Relaxed crystal structures

Hf5Zr4C (P-3m1), relaxed in r2SCAN:
{"group": "P-3m1", "cell": {"a": 3.223, "c": 23.431}, "sites": [["C", "1a", 0, 0, 0], ["Hf", "2d", "1/3", "2/3", 0.0542], ["Hf", "2c", 0, 0, 0.1692], ["Zr", "2d", "2/3", "1/3", 0.2767], ["Zr", "2d", "1/3", "2/3", 0.3905], ["Hf", "1b", 0, 0, 0.5]]}

Hf5Zr4C (R-3m), no spin, relaxed in r2SCAN:
{"group": "R-3m", "cell": {"a": 3.217, "c": 70.437}, "sites": [["C", "3a", 0, 0, 0], ["Hf", "6c", 0, 0, 0.315], ["Hf", "6c", 0, 0, 0.3897], ["Zr", "6c", 0, 0, 0.0924], ["Zr", "6c", 0, 0, 0.2032], ["Hf", "3b", 0, 0, 0.5]]}

Lu2Hf5Zr2C (P-3m1), relaxed in r2SCAN:
{"group": "P-3m1", "cell": {"a": 3.242, "c": 24.019}, "sites": [["C", "1a", 0, 0, 0], ["Hf", "2d", "1/3", "2/3", 0.0529], ["Hf", "2c", 0, 0, 0.1646], ["Lu", "2d", "2/3", "1/3", 0.2746], ["Zr", "2d", "1/3", "2/3", 0.3948], ["Hf", "1b", 0, 0, 0.5]]}

Hf6Zr2C (Fm-3m), relaxed in r2SCAN:
{"group": "Fm-3m", "cell": {"a": 9.052}, "sites": [["C", "4a", 0, 0, 0], ["Hf", "24e", 0.2518, 0, 0], ["Zr", "8c", 0.25, 0.25, 0.25]]}

Hf5Zr4C (P63/mmc), relaxed in r2SCAN:
{"group": "P6_3/mmc", "cell": {"a": 3.223, "c": 46.867}, "sites": [["C", "2a", 0, 0, 0], ["Hf", "4f", "1/3", "2/3", 0.0275], ["Hf", "4f", "2/3", "1/3", 0.0848], ["Zr", "4e", 0, 0, 0.1387], ["Zr", "4f", "1/3", "2/3", 0.1955], ["Hf", "2d", "2/3", "1/3", 0.25]]}

Hf5Zr4C (P63/mmc), no spin, relaxed in r2SCAN:
{"group": "P6_3/mmc", "cell": {"a": 3.22, "c": 46.892}, "sites": [["C", "2a", 0, 0, 0], ["Hf", "4f", "1/3", "2/3", 0.0275], ["Zr", "4f", "2/3", "1/3", 0.0855], ["Zr", "4e", 0, 0, 0.141], ["Hf", "4f", "1/3", "2/3", 0.1958], ["Hf", "2d", "2/3", "1/3", 0.25]]}

Hf5Zr4C (P-3m1), no spin, relaxed in r2SCAN:
{"group": "P-3m1", "cell": {"a": 3.228, "c": 23.365}, "sites": [["C", "1a", 0, 0, 0], ["Hf", "2d", "1/3", "2/3", 0.0552], ["Zr", "2d", "2/3", "1/3", 0.1716], ["Zr", "2c", 0, 0, 0.2819], ["Hf", "2d", "1/3", "2/3", 0.3917], ["Hf", "1b", 0, 0, 0.5]]}
